Relaxed structures: Pm-3m LaPd3(111) on P63mc AlN(10-10)

1 cell of LaPd3(111) on 2 of AlN(10-10), with [1-10] along [1-21-3]; the film is strained by +4.8% and −3.0% in the plane and −0.6% along its normal. The learned potential PET-MAD placed the film on the substrate, for up to three pairs of terminations. DFT then relaxed up to 6 Å on each side of the interface, with the rest of the substrate held and the rest of the film rigid, and the same atoms of each slab alone.

The interface (28 Al, 5 La, 28 N and 15 Pd atoms), relaxed in r2SCAN+rVV10:
76
Lattice="3.1016 4.9718 0 -3.1016 4.9718 0 0 0 43.2" pbc="T T F"
N -0.002 3.088 7.163
N -0.002 8.06 7.163
Al -0.003 4.838 7.359
Al -0.003 9.81 7.359
Al -1.552 2.504 7.929
Al 1.55 2.504 7.929
N -1.553 5.576 7.992
N 1.548 5.576 7.992
N -1.552 3.065 9.803
N 1.55 3.065 9.803
Al -1.552 4.949 9.839
Al 1.55 4.949 9.839
N -0.002 0.586 10.689
Al -0.001 2.49 10.685
N -0.002 5.558 10.689
Al -0.001 7.461 10.685
N 0 3.066 12.483
Al 0 4.963 12.483
N 0 8.038 12.483
Al 0 9.935 12.483
N -1.551 5.552 13.379
N 1.551 5.552 13.379
Al -1.551 7.449 13.379
Al 1.551 7.449 13.379
N -1.551 3.066 15.17
N 1.551 3.066 15.17
Al -1.551 4.963 15.17
Al 1.551 4.963 15.17
N 0 0.58 16.065
Al 0 2.478 16.065
N 0 5.552 16.065
Al 0 7.449 16.065
N 0 3.066 17.856
Al 0 4.963 17.856
N 0 8.038 17.856
Al 0 9.935 17.856
N -1.551 5.552 18.751
N 1.551 5.552 18.751
Al -1.551 7.449 18.751
Al 1.551 7.449 18.751
N -1.552 3.069 20.54
Al -1.552 4.967 20.544
Al 1.55 4.959 20.543
N 1.55 3.061 20.552
N -0.006 0.578 21.429
Al -0.01 2.47 21.438
N 0.004 5.55 21.43
Al 0.008 7.442 21.438
N -0.032 3.083 23.237
Al -3.091 4.972 23.234
Al -0.014 4.972 23.235
N 0.029 8.055 23.236
Al 1.549 2.529 24.082
N 1.549 5.533 24.072
N -1.553 5.624 24.053
Al 1.549 7.384 24.189
Pd 1.544 5.196 26.213
Pd 0.042 2.825 26.408
La -1.559 5.267 26.369
Pd -0.058 7.797 26.407
Pd 0.041 4.492 28.779
Pd -1.56 6.938 28.814
La 1.542 6.976 28.787
Pd -0.059 9.463 28.779
Pd -0.009 1.181 31.174
Pd -1.56 3.669 31.174
La 1.541 3.668 31.174
Pd -0.01 6.154 31.175
Pd -0.068 2.833 33.57
La -1.559 5.348 33.559
Pd 1.541 5.357 33.571
Pd 0.047 7.804 33.567
Pd 0.03 4.535 35.864
Pd -1.561 7.046 35.851
Pd -0.051 9.505 35.861
La 1.538 7.035 36.086

The strained slab of Pm-3m LaPd3(111) alone (5 La and 15 Pd atoms), relaxed in r2SCAN+rVV10:
20
Lattice="3.1016 4.9718 0 -3.1016 4.9718 0 0 0 23.04" pbc="T T F"
La -1.574 5.22 6.591
Pd 0.038 2.744 6.849
Pd -0.076 7.714 6.849
Pd 1.532 5.182 6.865
Pd -0.08 4.438 9.13
Pd -1.57 6.9 9.133
La 1.532 6.891 9.141
Pd 0.041 9.408 9.13
Pd -0.019 1.122 11.521
Pd -1.57 3.611 11.521
La 1.531 3.609 11.521
Pd -0.02 6.096 11.522
Pd -0.078 2.775 13.917
La -1.569 5.29 13.906
Pd 1.531 5.299 13.918
Pd 0.037 7.745 13.914
Pd 0.02 4.477 16.211
Pd -1.572 6.988 16.198
Pd -0.061 9.447 16.208
La 1.528 6.976 16.433
